Relaxed surfaces of Mn2BO4 (P21/c)

Miller indices refer to the conventional cell with roughly a = 3.2 Å, b = 9.4 Å, c = 9.8 Å, beta = 108.8°. A slab's termination, or an adsorbate's site, needn't be the most stable one. Unless it was free, the lattice is the bulk crystal's, which may come from another functional.

A (010) slab with CO added as an adsorbate (8 B, 1 C, 16 Mn and 33 O atoms), relaxed in r2SCAN+U with the first 18 atoms held:
58
Lattice="6.5248 0 0 0.1527 9.2958 0 0 0 23.7206" pbc="T T F"
O 0.799 2.307 6.182
O 4.062 2.307 6.183
O 0.87 4.733 6.154
O 4.132 4.733 6.155
B 0.76 3.556 6.752
B 4.023 3.556 6.753
Mn 0.809 0.833 7.245
Mn 4.071 0.833 7.245
Mn 0.856 6.278 7.309
Mn 4.118 6.279 7.309
O 0.939 8.296 7.791
O 4.201 8.296 7.791
O 0.671 3.53 8.196
O 3.935 3.53 8.197
O 2.455 1.176 8.285
O 5.718 1.175 8.286
O 2.468 6.023 8.594
O 5.731 6.026 8.595
Mn 2.473 2.888 9.205
Mn 5.736 2.889 9.204
Mn 2.587 8.445 9.201
Mn 5.847 8.451 9.193
B 2.666 5.735 9.912
B 5.911 5.743 9.915
O 2.609 4.465 10.446
O 5.862 4.472 10.448
O 1.143 2.212 10.501
O 4.413 2.209 10.5
O 2.884 6.846 10.716
O 6.102 6.865 10.713
O 1.057 9.113 10.762
O 4.32 9.113 10.763
B 0.947 1.089 11.294
B 4.205 1.088 11.293
Mn 0.847 3.817 12.018
Mn 4.141 3.805 12.015
Mn 0.907 7.532 12.011
Mn 4.211 7.527 12.013
O 0.754 1.368 12.614
O 4.002 1.373 12.61
O 0.856 5.831 12.914
O 4.224 5.817 12.962
O 2.388 8.151 13.014
O 5.646 8.202 13.032
O 5.736 3.636 13.438
O 2.48 3.662 13.399
Mn 2.398 1.625 13.892
Mn 5.66 1.617 13.885
Mn 2.499 5.509 13.889
Mn 5.751 5.429 14.119
B 2.434 8.191 14.458
B 5.683 8.225 14.474
O 2.429 6.936 15.029
O 2.385 0.074 15.055
O 5.649 0.103 15.081
O 5.646 6.993 15.079
C 0.158 4.898 16.061
O 0.54 4.833 17.114

A (010) slab with H2O added as an adsorbate (8 B, 2 H, 16 Mn and 33 O atoms), relaxed in r2SCAN+U with the first 18 atoms held:
59
Lattice="6.5248 0 0 0.1527 9.2958 0 0 0 23.7206" pbc="T T F"
O 0.799 2.307 6.182
O 4.062 2.307 6.183
O 0.87 4.733 6.154
O 4.132 4.733 6.155
B 0.76 3.556 6.752
B 4.023 3.556 6.753
Mn 0.809 0.833 7.245
Mn 4.071 0.833 7.245
Mn 0.856 6.278 7.309
Mn 4.118 6.279 7.309
O 0.939 8.296 7.791
O 4.201 8.296 7.791
O 0.671 3.53 8.196
O 3.935 3.53 8.197
O 2.455 1.176 8.285
O 5.718 1.175 8.286
O 2.468 6.023 8.594
O 5.731 6.026 8.595
Mn 2.473 2.887 9.204
Mn 5.734 2.889 9.204
Mn 2.589 8.447 9.2
Mn 5.846 8.45 9.195
B 2.666 5.735 9.912
B 5.904 5.746 9.916
O 2.609 4.465 10.445
O 5.853 4.475 10.45
O 1.143 2.216 10.504
O 4.409 2.206 10.498
O 2.887 6.847 10.715
O 6.09 6.867 10.716
O 1.057 9.113 10.755
O 4.319 9.108 10.765
B 0.945 1.087 11.29
B 4.209 1.084 11.291
Mn 0.872 3.84 12.001
Mn 4.145 3.814 12.014
Mn 0.921 7.527 12.004
Mn 4.195 7.521 12.027
O 0.753 1.355 12.611
O 4.017 1.367 12.611
O 0.894 5.834 12.867
O 4.174 5.815 13.016
O 2.394 8.17 13.024
O 5.637 8.185 13.038
O 2.495 3.644 13.401
O 5.751 3.64 13.424
Mn 2.403 1.623 13.867
Mn 5.666 1.62 13.875
Mn 2.489 5.454 14.008
Mn 5.783 5.444 14.055
B 2.455 8.213 14.459
B 5.71 8.218 14.476
O 2.401 0.099 15.06
O 5.667 0.103 15.077
O 2.458 6.975 15.063
O 5.742 6.983 15.078
O 0.835 4.985 15.57
H 0.882 5.876 15.979
H 0.794 4.31 16.257

A (010) slab with H2O added as an adsorbate (8 B, 2 H, 16 Mn and 33 O atoms), relaxed in r2SCAN+U with the first 18 atoms held:
59
Lattice="6.5248 0 0 0.1527 9.2958 0 0 0 23.7206" pbc="T T F"
O 0.799 2.307 6.182
O 4.062 2.307 6.183
O 0.87 4.733 6.154
O 4.132 4.733 6.155
B 0.76 3.556 6.752
B 4.023 3.556 6.753
Mn 0.809 0.833 7.245
Mn 4.071 0.833 7.245
Mn 0.856 6.278 7.309
Mn 4.118 6.279 7.309
O 0.939 8.296 7.791
O 4.201 8.296 7.791
O 0.671 3.53 8.196
O 3.935 3.53 8.197
O 2.455 1.176 8.285
O 5.718 1.175 8.286
O 2.468 6.023 8.594
O 5.731 6.026 8.595
Mn 2.476 2.881 9.202
Mn 5.732 2.889 9.207
Mn 2.597 8.445 9.201
Mn 5.844 8.453 9.2
B 2.682 5.73 9.907
B 5.894 5.753 9.918
O 2.62 4.459 10.437
O 1.151 2.221 10.514
O 4.407 2.194 10.504
O 5.842 4.48 10.45
O 2.924 6.834 10.711
O 6.07 6.877 10.717
O 1.069 9.113 10.731
O 4.33 9.089 10.786
B 0.953 1.08 11.282
B 4.227 1.069 11.301
Mn 4.132 3.844 12.012
Mn 0.917 3.879 11.966
Mn 0.948 7.514 11.974
Mn 4.195 7.48 12.067
O 0.758 1.314 12.608
O 4.058 1.345 12.625
O 0.924 5.844 12.772
O 2.412 8.16 13.017
O 4.194 5.795 13.111
O 5.636 8.152 13.104
O 2.505 3.619 13.392
O 5.762 3.626 13.38
Mn 5.69 1.657 13.847
Mn 2.422 1.609 13.86
Mn 2.443 5.405 14.131
Mn 5.869 5.357 14.083
B 2.508 8.196 14.451
B 5.763 8.321 14.476
O 2.5 0.085 15.046
O 5.776 0.164 15.1
O 2.499 6.983 15.083
O 5.806 7.06 15.161
O 0.825 4.847 15.27
H 0.838 3.888 15.37
H 6.234 7.102 16.025

A (010) slab (8 B, 16 Mn and 32 O atoms), relaxed in r2SCAN+U with the first 18 atoms held:
56
Lattice="6.5248 0 0 0.1527 9.2958 0 0 0 23.7206" pbc="T T F"
O 0.799 2.307 6.182
O 4.062 2.307 6.183
O 0.87 4.733 6.154
O 4.132 4.733 6.155
B 0.76 3.556 6.752
B 4.023 3.556 6.753
Mn 0.809 0.833 7.245
Mn 4.071 0.833 7.245
Mn 0.856 6.278 7.309
Mn 4.118 6.279 7.309
O 0.939 8.296 7.791
O 4.201 8.296 7.791
O 0.671 3.53 8.196
O 3.935 3.53 8.197
O 2.455 1.176 8.285
O 5.718 1.175 8.286
O 2.468 6.023 8.594
O 5.731 6.026 8.595
Mn 2.474 2.89 9.205
Mn 5.737 2.889 9.206
Mn 2.583 8.45 9.196
Mn 5.845 8.45 9.196
B 2.656 5.74 9.914
B 5.918 5.74 9.914
O 2.606 4.469 10.448
O 5.867 4.47 10.449
O 1.147 2.21 10.5
O 4.41 2.212 10.501
O 2.857 6.859 10.712
O 6.116 6.86 10.713
O 1.05 9.117 10.766
O 4.312 9.118 10.768
B 0.947 1.092 11.3
B 4.209 1.092 11.301
Mn 0.876 3.801 12.018
Mn 4.137 3.801 12.02
Mn 0.918 7.537 12.008
Mn 4.181 7.537 12.009
O 0.76 1.378 12.618
O 4.022 1.379 12.619
O 0.901 5.825 12.927
O 4.163 5.824 12.928
O 2.376 8.177 13.019
O 5.641 8.178 13.018
O 2.492 3.648 13.423
O 5.757 3.649 13.423
Mn 2.409 1.63 13.908
Mn 5.672 1.632 13.907
Mn 2.516 5.481 13.97
Mn 5.779 5.482 13.968
B 2.465 8.203 14.463
B 5.73 8.204 14.462
O 2.504 6.954 15.033
O 5.769 6.955 15.032
O 2.424 0.084 15.06
O 5.687 0.086 15.059
